Relaxed point defects in ReSTe (F-43m)

Each is one defect in a periodic cell, named by the atoms that it adds and removes. Nearby atoms may have rearranged, and its site needn't be the most stable one. Unless it was free, the lattice is the bulk crystal's, which may come from another functional.

Re in place of one S atom (Re17S15Te16, charge -2, atomic moments summing to 0.9 μB), loosely relaxed in r2SCAN+rVV10:
48
Lattice="0 10.078 0 -10.078 0 0 0 0 10.078" pbc="T T T"
Re -3.979 1.013 0.993
Re -9.067 6.101 0.993
Re -0.881 4.066 1.052
Re -6.013 9.199 1.052
Te -3.708 3.759 1.245
Te -6.321 6.372 1.245
Te -1.203 1.313 1.32
S -1.294 6.35 1.323
S -3.73 8.785 1.324
Te -8.766 8.876 1.32
S -6.228 1.524 1.505
S -8.556 3.851 1.505
Re -6.967 3.114 3.164
S -3.818 6.262 3.635
S -1.24 8.839 3.703
Te -3.724 1.253 3.751
Te -1.317 3.786 3.795
Te -8.826 6.355 3.751
Te -6.294 8.764 3.795
S -8.575 1.504 3.857
Re -4.172 3.979 3.945
Re -6.101 5.908 3.945
Re -0.919 1.046 4.068
Re -9.034 9.16 4.068
Re -6.13 3.949 5.871
Re -4.131 5.948 5.937
Re -0.982 9.098 6.013
Re -9.09 0.99 6.093
S -3.846 3.644 6.232
S -6.435 6.233 6.232
Te -1.318 6.302 6.302
Te -3.777 8.761 6.303
Te -6.334 1.237 6.357
S -1.311 1.311 6.359
Te -8.842 3.745 6.356
S -8.769 8.769 6.359
Te -6.28 3.799 8.742
S -3.718 1.321 8.764
Te -3.774 6.305 8.757
S -8.759 6.361 8.764
Te -1.282 8.798 8.794
Te -8.763 1.317 8.875
S -1.226 3.709 8.852
S -6.371 8.854 8.852
Re -0.97 6.02 9.107
Re -4.06 9.11 9.107
Re -6.007 1.06 9.165
Re -9.02 4.073 9.165

Re in place of one S atom (Re17S15Te16, charge +2, atomic moments summing to 1.1 μB), loosely relaxed in r2SCAN+rVV10:
48
Lattice="0 10.078 0 -10.078 0 0 0 0 10.078" pbc="T T T"
Re -4.024 0.977 0.975
Re -0.958 4.055 1.008
Re -9.102 6.054 0.975
Re -6.024 9.12 1.008
Te -1.27 1.286 1.294
Te -3.758 3.739 1.272
Te -6.339 6.321 1.272
S -1.321 6.341 1.303
Te -8.792 8.808 1.294
S -3.737 8.758 1.303
S -6.285 1.357 1.369
S -8.722 3.793 1.369
Re -6.661 3.418 3.42
S -3.781 6.297 3.677
S -1.281 8.797 3.712
Te -3.752 1.244 3.758
S -8.698 1.38 3.784
Te -1.322 3.757 3.773
Te -8.834 6.326 3.758
Te -6.322 8.756 3.773
Re -4.133 4.014 4.015
Re -6.064 5.945 4.015
Re -0.952 1.009 4.052
Re -9.069 9.126 4.052
Re -6.065 4.013 5.937
Re -9.099 0.979 6.044
Re -4.1 5.978 5.974
Re -0.982 9.096 6.002
Te -6.333 1.262 6.339
S -1.313 1.3 6.346
Te -8.816 3.745 6.34
S -3.789 3.681 6.3
S -6.397 6.289 6.3
Te -1.317 6.308 6.312
S -8.777 8.764 6.346
Te -3.77 8.761 6.311
Te -8.797 1.281 8.826
S -3.73 1.304 8.758
S -1.286 3.713 8.799
Te -6.312 3.766 8.77
S -8.774 6.348 8.759
Te -3.781 6.297 8.78
S -6.366 8.792 8.799
Te -1.3 8.778 8.777
Re -6.021 1.006 9.125
Re -9.073 4.057 9.125
Re -0.985 6.01 9.091
Re -4.069 9.093 9.091

Te in place of one Re atom (Re15S16Te17, charge +1), loosely relaxed in r2SCAN+rVV10:
48
Lattice="0 10.078 0 -10.078 0 0 0 0 10.078" pbc="T T T"
Re -4.051 0.986 0.971
Re -0.974 4.049 0.959
Re -9.096 6.029 0.971
Re -6.031 9.108 0.959
Te -3.756 3.733 1.221
Te -6.346 6.325 1.219
S -6.346 1.323 1.287
Te -1.275 1.276 1.262
S -8.759 3.734 1.288
Te -8.805 8.806 1.261
S -1.286 6.328 1.353
S -3.752 8.796 1.353
Te -3.757 1.211 3.731
S -8.77 1.315 3.69
S -6.433 3.647 3.739
Te -1.331 3.747 3.733
Te -8.869 6.326 3.73
Te -6.335 8.75 3.732
S -1.308 8.774 3.748
S -3.872 6.214 3.831
Re -4.118 3.937 3.925
Re -6.143 5.961 3.923
Re -0.981 0.988 4.045
Re -9.094 9.103 4.044
Re -9.073 1.009 5.99
Re -5.962 4.118 6.008
Re -0.965 9.114 6.035
S -3.74 3.335 6.132
S -6.729 6.345 6.135
Te -6.319 1.319 6.298
S -1.269 1.344 6.335
Te -8.76 3.761 6.299
Te -1.055 6.338 6.341
S -8.735 8.814 6.333
Te -3.742 9.009 6.344
Te -3.937 6.121 6.556
S -1.294 3.774 8.737
S -6.307 8.788 8.738
Te -8.779 1.302 8.778
S -3.71 1.344 8.769
Te -6.285 3.795 8.754
S -8.736 6.369 8.77
Te -1.254 8.825 8.813
Re -6.004 1.009 9.07
Re -9.073 4.075 9.071
Re -0.947 6.055 9.123
Re -4.025 9.132 9.123
Te -3.705 6.376 9.255

Te in place of one Re atom (Re15S16Te17, charge +3, atomic moments summing to 1.9 μB), loosely relaxed in r2SCAN+rVV10:
48
Lattice="0 10.078 0 -10.078 0 0 0 0 10.078" pbc="T T T"
Re -4.066 0.988 0.99
Re -0.985 4.061 0.984
Re -9.097 6.018 0.992
Re -6.027 9.104 0.986
Te -3.771 3.755 1.222
Te -6.345 6.319 1.233
S -6.366 1.313 1.306
Te -1.295 1.28 1.272
S -8.777 3.718 1.307
Te -8.81 8.808 1.266
S -1.293 6.341 1.366
S -3.747 8.793 1.368
S -6.466 3.616 3.603
S -8.765 1.324 3.717
Te -1.382 3.725 3.739
Te -6.361 8.706 3.745
Te -3.756 1.234 3.753
S -3.864 6.221 3.843
Te -8.848 6.332 3.753
S -1.301 8.784 3.768
Re -4.169 3.931 3.932
Re -6.149 5.91 3.936
Re -0.975 0.999 4.062
Re -9.085 9.114 4.063
Re -6.151 3.934 5.894
Re -9.088 0.997 6.014
Re -0.932 9.157 6.051
S -3.852 3.793 6.217
S -6.31 6.234 6.215
Te -6.352 1.227 6.302
S -1.288 1.376 6.342
Te -8.866 3.743 6.298
Te -0.935 6.377 6.339
S -8.714 8.798 6.345
Te -3.712 9.161 6.34
Te -3.679 6.413 6.471
Te -6.375 3.717 8.704
Te -8.8 1.286 8.799
S -3.738 1.363 8.788
S -1.309 3.778 8.768
S -8.724 6.35 8.79
S -6.312 8.776 8.77
Te -1.291 8.805 8.821
Re -6.021 0.99 9.099
Re -9.094 4.067 9.1
Re -0.937 6.058 9.149
Te -3.725 6.363 9.201
Re -4.03 9.149 9.15

Te in place of one Re atom (Re15S16Te17, charge -1), relaxed in r2SCAN+rVV10:
48
Lattice="0 10.078 0 -10.078 0 0 0 0 10.078" pbc="T T T"
Re -4.052 0.998 0.99
Re -0.98 4.07 0.99
Re -9.082 6.028 0.99
Re -6.01 9.1 0.989
S -6.342 1.314 1.313
Te -1.28 1.3 1.291
S -8.766 3.738 1.314
Te -3.759 3.756 1.277
Te -6.324 6.32 1.277
S -1.275 6.36 1.337
Te -8.78 8.8 1.29
S -3.72 8.804 1.337
S -3.823 6.259 3.205
S -8.756 1.325 3.732
S -6.364 3.715 3.734
Te -3.754 1.297 3.75
Te -1.301 3.797 3.787
Te -8.785 6.326 3.75
Te -6.284 8.779 3.786
S -1.296 8.785 3.761
Re -4.035 4.052 4.038
Re -6.029 6.045 4.038
Re -0.975 1.008 4.065
Re -9.073 9.105 4.065
Re -9.084 0.997 6.021
Re -6.034 4.046 6.042
Re -0.959 9.121 6.044
Te -4.073 6.001 6.059
S -3.822 3.175 6.242
S -6.904 6.259 6.242
Te -6.344 1.277 6.319
Te -8.803 3.736 6.319
Te -1.045 6.355 6.346
Te -3.725 9.031 6.346
S -1.278 1.343 6.357
S -8.737 8.803 6.356
Te -8.786 1.294 8.805
S -3.721 1.337 8.795
Te -6.293 3.787 8.783
S -1.308 3.767 8.767
S -8.742 6.359 8.795
S -6.313 8.773 8.767
Te -1.269 8.812 8.812
Te -3.723 6.357 9.039
Re -6.012 0.997 9.097
Re -9.083 4.068 9.097
Re -0.965 6.052 9.113
Re -4.028 9.115 9.113

Te in place of one Re atom (Re15S16Te17, charge -3), loosely relaxed in r2SCAN+rVV10:
48
Lattice="0 10.078 0 -10.078 0 0 0 0 10.078" pbc="T T T"
Re -4.081 1 0.989
Re -1.001 4.044 0.986
Re -9.088 6.007 0.991
Re -6.044 9.087 0.985
Te -3.775 3.741 1.234
Te -6.347 6.314 1.236
S -6.379 1.308 1.307
Te -1.299 1.278 1.271
S -8.781 3.709 1.308
Te -8.81 8.79 1.271
S -1.289 6.337 1.356
S -3.752 8.798 1.353
S -6.463 3.628 3.617
Te -3.768 1.236 3.738
S -8.775 1.315 3.698
Te -1.359 3.76 3.747
Te -8.853 6.321 3.741
Te -6.33 8.731 3.745
S -1.323 8.765 3.768
Re -4.155 3.931 3.921
Re -6.157 5.935 3.924
S -3.85 6.238 3.868
Re -0.994 0.992 4.037
Re -9.097 9.095 4.037
Re -6.165 3.924 5.922
Re -9.095 0.994 5.988
Re -0.938 9.15 6.041
S -3.851 3.835 6.23
S -6.247 6.239 6.233
Te -6.352 1.228 6.31
S -1.287 1.372 6.327
Te -8.861 3.736 6.31
Te -0.831 6.359 6.346
S -8.717 8.802 6.327
Te -3.729 9.249 6.344
Te -3.657 6.427 6.48
Te -6.334 3.754 8.722
Te -8.819 1.269 8.792
S -3.757 1.36 8.789
S -1.326 3.772 8.763
S -8.727 6.332 8.791
S -6.319 8.763 8.763
Te -1.279 8.809 8.803
Re -6.045 0.986 9.087
Re -9.102 4.043 9.088
Re -0.937 6.042 9.146
Re -4.048 9.15 9.144
Te -3.743 6.345 9.299

Te in place of one Re atom (Re15S16Te17, charge +2, atomic moments summing to 2.6 μB), loosely relaxed in r2SCAN+rVV10:
48
Lattice="0 10.078 0 -10.078 0 0 0 0 10.078" pbc="T T T"
Re -4.07 0.99 0.987
Re -0.987 4.06 0.985
Re -9.098 6.019 0.987
Re -6.028 9.101 0.985
Te -3.77 3.749 1.235
Te -6.34 6.318 1.234
S -6.368 1.311 1.305
Te -1.292 1.286 1.279
S -8.777 3.721 1.305
Te -8.804 8.797 1.278
S -1.293 6.344 1.362
S -3.745 8.795 1.362
S -6.476 3.612 3.603
S -8.769 1.319 3.714
Te -6.338 8.72 3.75
Te -3.762 1.234 3.751
Te -1.369 3.751 3.75
S -3.867 6.223 3.85
Te -8.856 6.327 3.75
S -1.307 8.781 3.769
Re -4.178 3.933 3.93
Re -6.156 5.91 3.93
Re -0.982 0.999 4.058
Re -9.089 9.106 4.058
Re -6.16 3.929 5.895
Re -9.092 0.996 6.01
Re -0.935 9.153 6.049
S -3.853 3.793 6.216
S -6.297 6.235 6.215
Te -6.348 1.22 6.305
S -1.29 1.373 6.341
Te -8.868 3.74 6.306
Te -0.93 6.371 6.347
S -8.714 8.798 6.341
Te -3.717 9.158 6.347
Te -3.675 6.414 6.468
Te -6.348 3.74 8.712
Te -8.802 1.286 8.793
S -3.739 1.361 8.788
S -1.312 3.772 8.769
S -8.727 6.349 8.788
S -6.316 8.776 8.769
Te -1.262 8.825 8.826
Re -6.026 0.992 9.094
Re -9.096 4.062 9.095
Re -0.943 6.055 9.143
Re -4.033 9.145 9.143
Te -3.731 6.356 9.195

Te in place of one Re atom (Re15S16Te17, charge -2, atomic moments summing to 0.9 μB), loosely relaxed in r2SCAN+rVV10:
48
Lattice="0 10.078 0 -10.078 0 0 0 0 10.078" pbc="T T T"
Re -4.079 0.994 0.991
Re -0.998 4.048 0.986
Re -9.094 6.01 0.991
Re -6.041 9.09 0.985
Te -3.776 3.742 1.236
Te -6.346 6.312 1.235
S -6.376 1.307 1.304
Te -1.296 1.281 1.273
S -8.781 3.713 1.304
Te -8.808 8.793 1.272
S -1.292 6.337 1.357
S -3.752 8.795 1.356
S -6.465 3.625 3.604
Te -3.763 1.228 3.742
S -8.773 1.316 3.701
Te -8.862 6.327 3.742
Te -1.359 3.759 3.751
Te -6.331 8.732 3.75
S -1.32 8.769 3.768
Re -4.16 3.915 3.933
Re -6.174 5.93 3.931
S -3.879 6.211 3.874
Re -0.99 0.994 4.04
Re -9.095 9.1 4.04
Re -6.158 3.929 5.9
Re -9.092 0.998 5.991
Re -0.936 9.153 6.041
S -3.835 3.819 6.242
S -6.264 6.252 6.24
Te -6.346 1.234 6.304
S -1.285 1.373 6.328
Te -8.854 3.743 6.304
Te -0.848 6.363 6.346
S -8.716 8.805 6.328
Te -3.726 9.233 6.347
Te -3.668 6.415 6.496
Te -6.329 3.759 8.713
Te -8.809 1.28 8.789
S -3.748 1.355 8.792
S -1.319 3.77 8.764
S -8.733 6.34 8.792
S -6.319 8.769 8.764
Te -1.272 8.816 8.807
Re -6.038 0.99 9.086
Re -9.098 4.05 9.086
Re -0.943 6.044 9.144
Re -4.044 9.144 9.144
Te -3.747 6.341 9.259

S in place of one Re atom (Re15S17Te16, charge +1, atomic moments summing to 1.8 μB), loosely relaxed in r2SCAN+rVV10:
48
Lattice="0 10.078 0 -10.078 0 0 0 0 10.078" pbc="T T T"
Re -4.062 0.979 0.977
Re -0.993 4.057 0.985
Re -9.111 6.026 0.976
Re -6.03 9.097 0.983
Te -3.765 3.763 1.243
Te -6.327 6.325 1.244
S -6.354 1.31 1.308
Te -1.294 1.284 1.282
S -8.78 3.734 1.309
S -1.314 6.342 1.337
Te -8.803 8.793 1.282
S -3.745 8.775 1.336
S -6.444 3.643 3.641
S -8.773 1.316 3.718
S -1.31 8.778 3.744
Te -3.76 1.241 3.763
Te -1.34 3.768 3.768
Te -8.847 6.33 3.762
Te -6.322 8.746 3.764
S -3.844 6.245 3.944
Re -4.149 3.962 3.967
Re -6.126 5.939 3.967
Re -0.987 0.994 4.056
Re -9.095 9.103 4.056
Re -6.121 3.966 5.929
Re -9.097 0.992 6.01
Re -0.967 9.12 6.032
S -3.825 3.923 6.249
S -6.168 6.263 6.248
Te -6.332 1.239 6.318
S -1.301 1.343 6.341
Te -8.849 3.757 6.319
Te -1.092 6.351 6.334
S -8.744 8.788 6.341
Te -3.735 8.995 6.336
S -3.664 6.424 6.47
Te -6.321 3.767 8.739
Te -8.8 1.288 8.788
S -3.745 1.334 8.771
S -1.312 3.738 8.773
S -8.754 6.343 8.77
S -6.349 8.776 8.771
Te -1.264 8.824 8.823
Te -3.757 6.332 8.989
Re -6.031 0.989 9.094
Re -9.099 4.057 9.095
Re -0.978 6.035 9.111
Re -4.053 9.111 9.111

S in place of one Re atom (Re15S17Te16, charge +3), loosely relaxed in r2SCAN+rVV10:
48
Lattice="0 10.078 0 -10.078 0 0 0 0 10.078" pbc="T T T"
Re -4.068 0.976 0.981
Re -0.989 4.06 0.983
Re -9.111 6.02 0.983
Re -6.028 9.099 0.982
S -6.36 1.307 1.308
Te -1.291 1.284 1.284
S -8.781 3.727 1.309
Te -3.76 3.754 1.262
Te -6.33 6.329 1.262
S -1.313 6.343 1.337
Te -8.804 8.796 1.285
S -3.746 8.774 1.335
S -6.451 3.638 3.645
S -8.767 1.323 3.731
S -1.301 8.787 3.734
Te -3.75 1.262 3.765
Te -1.356 3.755 3.77
Te -8.827 6.34 3.766
Te -6.333 8.732 3.768
S -3.827 6.262 3.898
Re -4.165 3.986 3.966
Re -6.104 5.923 3.97
Re -0.978 0.997 4.064
Re -9.092 9.111 4.063
Re -6.14 3.954 5.929
Re -9.102 0.986 6.02
Re -0.966 9.12 6.028
S -3.852 3.927 6.232
S -6.152 6.242 6.237
Te -6.345 1.245 6.327
S -1.309 1.339 6.346
Te -8.844 3.741 6.33
Te -1.07 6.351 6.318
S -8.747 8.78 6.344
Te -3.737 9.012 6.319
S -3.661 6.436 6.462
Te -6.348 3.74 8.737
Te -8.802 1.287 8.796
S -3.746 1.344 8.774
S -1.316 3.744 8.773
S -8.744 6.341 8.776
S -6.346 8.774 8.772
Te -1.284 8.804 8.805
Te -3.738 6.351 8.973
Re -6.027 0.983 9.1
Re -9.107 4.061 9.101
Re -0.965 6.035 9.112
Re -4.054 9.122 9.111

S in place of one Re atom (Re15S17Te16, charge -1, atomic moments summing to 1.8 μB), loosely relaxed in r2SCAN+rVV10:
48
Lattice="0 10.078 0 -10.078 0 0 0 0 10.078" pbc="T T T"
Re -4.073 0.996 0.99
Re -0.995 4.052 0.989
Re -9.091 6.015 0.991
Re -6.036 9.092 0.987
Te -3.77 3.767 1.24
Te -6.32 6.318 1.24
S -6.368 1.308 1.305
Te -1.295 1.283 1.28
S -8.78 3.72 1.306
S -1.301 6.34 1.338
Te -8.805 8.795 1.279
S -3.748 8.786 1.336
S -6.445 3.643 3.638
S -8.777 1.313 3.719
S -1.316 8.773 3.749
Te -3.769 1.245 3.764
Te -1.347 3.766 3.764
Te -8.843 6.32 3.765
Te -6.323 8.742 3.761
S -3.819 6.271 3.927
Re -4.152 3.978 3.964
Re -6.111 5.937 3.963
Re -0.993 0.991 4.05
Re -9.098 9.097 4.05
Re -6.137 3.952 5.932
Re -9.101 0.988 6.008
Re -0.968 9.121 6.033
Te -6.331 1.243 6.313
S -1.303 1.341 6.337
Te -8.845 3.757 6.315
S -3.837 3.921 6.262
S -6.166 6.252 6.262
Te -1.052 6.333 6.342
S -8.748 8.786 6.337
Te -3.757 9.036 6.341
S -3.656 6.434 6.453
Te -6.33 3.757 8.734
Te -8.805 1.283 8.788
S -3.747 1.337 8.781
S -1.315 3.747 8.772
S -8.75 6.341 8.782
S -6.342 8.773 8.771
Te -1.274 8.813 8.809
Te -3.747 6.341 8.988
Re -6.035 0.988 9.091
Re -9.1 4.053 9.092
Re -0.965 6.035 9.118
Re -4.054 9.123 9.117

S in place of one Re atom (Re15S17Te16, charge -3), loosely relaxed in r2SCAN+rVV10:
48
Lattice="0 10.078 0 -10.078 0 0 0 0 10.078" pbc="T T T"
Re -4.072 0.995 0.983
Re -0.997 4.04 0.975
Re -9.084 6.008 0.983
Re -6.039 9.082 0.975
Te -3.768 3.754 1.232
Te -6.325 6.311 1.233
S -6.371 1.302 1.298
Te -1.3 1.274 1.266
S -8.777 3.708 1.298
S -1.298 6.331 1.327
Te -8.805 8.779 1.267
S -3.749 8.781 1.326
S -6.433 3.648 3.639
S -8.774 1.306 3.707
Te -1.345 3.748 3.742
Te -6.331 8.736 3.741
S -1.322 8.757 3.744
Te -3.766 1.232 3.751
Te -8.848 6.315 3.751
Re -4.132 3.955 3.948
Re -6.126 5.949 3.949
S -3.832 6.249 3.95
Re -0.992 0.978 4.033
Re -9.101 9.088 4.033
Re -6.131 3.95 5.94
Re -9.097 0.982 5.994
Re -0.966 9.113 6.027
S -3.831 3.942 6.249
S -6.139 6.252 6.249
Te -6.328 1.233 6.302
S -1.3 1.336 6.321
Te -8.848 3.752 6.301
Te -1.035 6.336 6.327
S -8.743 8.779 6.322
Te -3.744 9.044 6.326
S -3.667 6.414 6.443
Te -6.328 3.753 8.73
Te -8.808 1.271 8.782
S -3.75 1.331 8.771
S -1.321 3.749 8.756
S -8.748 6.33 8.772
S -6.331 8.758 8.756
Te -1.288 8.793 8.788
Re -6.037 0.979 9.079
Re -9.101 4.042 9.08
Re -0.96 6.029 9.116
Te -3.755 6.325 9.083
Re -4.052 9.119 9.115

S in place of one Re atom (Re15S17Te16, charge +2, atomic moments summing to 0.9 μB), loosely relaxed in r2SCAN+rVV10:
48
Lattice="0 10.078 0 -10.078 0 0 0 0 10.078" pbc="T T T"
Re -4.068 0.98 0.972
Re -0.987 4.058 0.984
Re -9.109 6.021 0.972
Re -6.03 9.101 0.983
S -6.355 1.313 1.303
Te -1.301 1.29 1.298
S -8.775 3.733 1.304
Te -3.754 3.756 1.267
Te -6.331 6.334 1.265
S -1.307 6.343 1.337
Te -8.799 8.787 1.298
S -3.746 8.781 1.336
S -6.456 3.635 3.638
S -8.775 1.314 3.718
S -1.311 8.778 3.742
Te -3.765 1.244 3.763
Te -1.337 3.776 3.776
Te -8.844 6.324 3.764
Te -6.313 8.752 3.774
S -3.835 6.253 3.928
Re -4.164 3.972 3.962
Re -6.118 5.926 3.961
Re -0.988 0.993 4.059
Re -9.096 9.101 4.058
Re -6.128 3.961 5.923
Re -9.101 0.987 6.009
Re -0.968 9.12 6.029
S -3.827 3.925 6.228
S -6.158 6.261 6.228
Te -6.341 1.243 6.329
S -1.302 1.34 6.344
Te -8.845 3.747 6.329
Te -1.086 6.35 6.34
S -8.747 8.787 6.344
Te -3.737 9.001 6.34
S -3.661 6.427 6.462
Te -6.314 3.773 8.737
Te -8.805 1.284 8.784
S -3.748 1.337 8.766
S -1.316 3.734 8.775
S -8.752 6.34 8.766
S -6.354 8.773 8.774
Te -1.262 8.826 8.822
Te -3.751 6.338 8.983
Re -6.033 0.986 9.092
Re -9.103 4.055 9.092
Re -0.974 6.03 9.11
Re -4.058 9.114 9.109

S in place of one Re atom (Re15S17Te16, charge -2, atomic moments summing to 0.9 μB), loosely relaxed in r2SCAN+rVV10:
48
Lattice="0 10.078 0 -10.078 0 0 0 0 10.078" pbc="T T T"
Re -4.072 0.993 0.991
Re -0.997 4.049 0.983
Re -9.095 6.016 0.992
Re -6.038 9.091 0.983
Te -3.771 3.764 1.244
Te -6.324 6.316 1.244
S -6.368 1.307 1.305
Te -1.297 1.281 1.275
S -8.78 3.719 1.305
S -1.307 6.336 1.334
Te -8.807 8.792 1.275
S -3.752 8.781 1.333
S -6.434 3.655 3.637
S -8.773 1.316 3.715
Te -3.762 1.236 3.76
Te -1.343 3.757 3.755
Te -8.853 6.328 3.761
Te -6.332 8.745 3.754
S -1.322 8.767 3.754
Re -0.99 0.988 4.043
Re -4.134 3.949 3.972
Re -6.14 5.955 3.972
S -3.852 6.237 3.955
Re -9.101 9.099 4.043
Re -6.121 3.968 5.93
Re -9.096 0.993 6.003
Re -0.966 9.123 6.036
Te -6.327 1.248 6.307
S -1.3 1.346 6.331
Te -8.84 3.762 6.307
S -3.817 3.93 6.271
S -6.157 6.271 6.271
Te -1.035 6.343 6.336
S -8.743 8.789 6.331
Te -3.745 9.052 6.336
S -3.678 6.412 6.487
Te -6.327 3.761 8.73
Te -8.803 1.286 8.789
S -3.743 1.336 8.783
S -1.315 3.751 8.764
S -8.752 6.345 8.784
S -6.338 8.773 8.764
Te -1.281 8.807 8.801
Te -3.758 6.331 9.019
Re -6.033 0.989 9.086
Re -9.099 4.054 9.087
Re -0.965 6.035 9.117
Re -4.053 9.122 9.117

S in place of one Te atom (Re16S17Te15, charge -1, atomic moments summing to 0.8 μB), loosely relaxed in r2SCAN+rVV10:
48
Lattice="0 10.078 0 -10.078 0 0 0 0 10.078" pbc="T T T"
Re -4.025 0.969 0.966
Re -1.001 4.077 0.97
Re -9.109 6.053 0.967
Re -6.001 9.077 0.969
S -6.319 1.29 1.293
Te -1.263 1.267 1.26
Te -3.766 3.749 1.259
S -8.788 3.759 1.294
Te -6.329 6.312 1.259
S -1.324 6.38 1.294
Te -8.811 8.815 1.26
S -3.698 8.754 1.292
S -6.36 3.718 3.71
S -3.746 6.332 3.709
Te -6.328 8.787 3.749
S -8.787 1.291 3.753
Te -3.765 1.264 3.75
Te -1.29 3.75 3.75
Te -8.815 6.312 3.751
S -1.321 8.757 3.794
Re -4.066 4.04 4.035
Re -6.038 6.012 4.035
Re -0.998 0.972 4.076
Re -9.107 9.08 4.077
Re -9.11 0.969 6.046
Re -6.04 4.038 6.004
Re -4.069 6.008 6.01
Re -1.015 9.063 6.088
Te -6.329 1.264 6.312
Te -8.814 3.749 6.312
S -3.751 3.714 6.328
S -6.363 6.327 6.329
Te -1.301 6.302 6.305
Te -3.776 8.777 6.305
S -1.319 1.291 6.384
S -8.787 8.76 6.385
S -1.42 8.659 8.644
Te -8.809 1.27 8.813
S -3.697 1.29 8.751
Te -6.322 3.757 8.788
S -1.32 3.784 8.757
Te -3.782 6.296 8.777
S -8.788 6.382 8.752
S -6.294 8.758 8.756
Re -6 0.966 9.082
Re -9.113 4.078 9.083
Re -1.005 6.08 9.073
Re -3.998 9.073 9.072

One interstitial S atom (Re32S33Te32, charge +4), loosely relaxed in r2SCAN+rVV10:
97
Lattice="-10.078 0 10.078 0 10.078 10.078 -10.078 10.078 0" pbc="T T T"
Te -1.281 1.269 1.273
Te -3.757 3.747 1.285
Te -6.329 6.319 1.289
Te -8.808 8.791 1.275
S -6.351 3.728 3.732
S -3.735 6.34 3.732
S -11.386 8.769 3.696
S -8.775 11.373 3.677
Te -3.756 1.283 3.75
Te -1.291 3.747 3.751
Te -8.795 6.318 3.754
Te -6.331 8.785 3.753
Re -9.094 9.086 4.034
Re -11.065 11.061 4.03
Re -4.06 4.05 4.056
Re -6.026 6.017 4.057
Re -6.027 4.05 6.024
Re -4.061 6.017 6.022
Re -11.059 9.095 5.977
Re -9.088 11.064 5.96
Te -6.332 1.283 6.33
Te -8.798 3.747 6.329
S -3.736 3.728 6.348
Te -11.355 6.274 6.276
S -6.351 6.34 6.348
Te -1.293 6.32 6.326
Te -13.88 8.804 6.281
S -8.769 8.773 6.324
Te -3.758 8.786 6.328
S -11.38 11.384 6.32
Te -6.263 11.358 6.257
Te -8.802 13.883 6.265
Te -11.569 8.581 8.594
Te -8.557 11.579 8.552
Te -8.812 1.267 8.809
S -11.387 3.689 8.773
Te -6.331 3.747 8.794
Te -13.882 6.276 8.801
S -8.775 6.318 8.77
Te -3.758 6.318 8.792
S -16.468 8.772 8.777
S -6.33 8.774 8.765
Te -1.281 8.791 8.806
S -13.842 11.383 8.778
S -3.684 11.374 8.77
S -11.386 13.822 8.772
Te -6.268 13.885 8.798
S -8.778 16.456 8.775
Re -9.097 4.03 9.093
Re -11.064 5.968 9.096
Re -14.187 9.095 9.102
Re -4.039 9.087 9.09
Re -16.131 11.063 9.097
Re -5.967 11.065 9.083
Re -9.094 14.175 9.091
Re -11.067 16.111 9.093
S -9.994 10.112 10.036
Re -11.07 4.031 11.064
Re -9.102 5.967 11.058
Re -16.128 9.088 11.068
Re -5.983 9.097 11.054
Re -14.193 11.062 11.071
Re -4.038 11.062 11.06
Re -11.066 14.168 11.063
Re -9.095 16.109 11.064
S -8.779 3.688 11.382
S -11.391 6.319 11.385
Te -6.279 6.273 11.351
S -13.839 8.77 11.393
S -3.701 8.771 11.382
S -16.474 11.377 11.388
S -6.327 11.385 11.375
S -8.774 13.821 11.383
Te -13.887 13.877 11.353
S -11.385 16.449 11.383
Te -8.596 8.576 11.573
Te -11.587 11.555 11.586
S -11.396 8.773 13.838
S -8.782 11.383 13.839
S -16.429 13.813 13.802
S -13.809 16.428 13.805
Te -8.806 6.276 13.88
Te -6.284 8.803 13.878
Te -13.893 11.357 13.891
Te -11.357 13.879 13.885
Re -14.137 14.137 14.134
Re -16.1 16.102 14.133
Re -9.107 9.097 14.188
Re -11.075 11.064 14.192
Re -11.072 9.09 16.127
Re -9.101 11.064 16.128
Re -16.096 14.139 16.093
Re -14.136 16.102 16.097
S -13.806 13.813 16.426
S -16.427 16.428 16.424
S -8.781 8.773 16.468
S -11.392 11.378 16.473
